Relaxed crystal structures

Cs2CuBeF6 (P-1), relaxed in r2SCAN:
{"group": "P-1", "cell": {"a": 7.448, "b": 6.16, "c": 7.737, "alpha": 94.44, "beta": 96.94, "gamma": 85.03}, "sites": [["Cu", "1a", 0, 0, 0], ["Cu", "1c", 0, 0.5, 0], ["Cs", "2i", 0.829, 0.2346, 0.4345], ["Cs", "2i", 0.4934, 0.2589, 0.8369], ["Be", "2i", 0.2714, 0.2564, 0.2953], ["F", "2i", 0.8342, 0.3259, 1.072], ["F", "2i", 0.1274, 0.1757, 0.8833], ["F", "2i", 0.1672, 0.0495, 0.2228], ["F", "2i", 0.1588, 0.467, 0.2279], ["F", "2i", 0.2754, 0.2678, 0.4945], ["F", "2i", 0.4604, 0.2404, 0.2342]]}

Cs2CuBeF6 (P-1), relaxed in r2SCAN:
{"group": "P-1", "cell": {"a": 7.403, "b": 6.052, "c": 7.913, "alpha": 93.35, "beta": 95.81, "gamma": 88.23}, "sites": [["Cu", "1a", 0, 0, 0], ["Cu", "1c", 0, 0.5, 0], ["Cs", "2i", 0.8249, 0.2422, 0.4292], ["Cs", "2i", 0.5, 0.2613, 0.833], ["Be", "2i", 0.2708, 0.2483, 0.3002], ["F", "2i", 0.8281, 0.3139, 0.0705], ["F", "2i", 0.1214, 0.2255, 0.9077], ["F", "2i", 0.1512, 0.044, 0.2196], ["F", "2i", 0.1678, 0.4665, 0.2568], ["F", "2i", 0.2854, 0.2271, 0.4943], ["F", "2i", 0.4565, 0.2353, 0.2292]]}

Cs2CuBeF6 (R-3m), relaxed in r2SCAN:
{"group": "R-3m", "cell": {"a": 5.905, "c": 43.638}, "sites": [["Cu", "6c", 0, 0, 0.0825], ["Cs", "6c", 0, 0, 0.3672], ["Cs", "6c", 0, 0, 0.1938], ["Be", "6c", 0, 0, 0.2665], ["F", "6c", 0, 0, 0.0409], ["F", "6c", 0, 0, 0.1265], ["F", "6c", 0, 0, 0.3006], ["F", "18h", 0.8044, 0.1956, 0.0824]]}
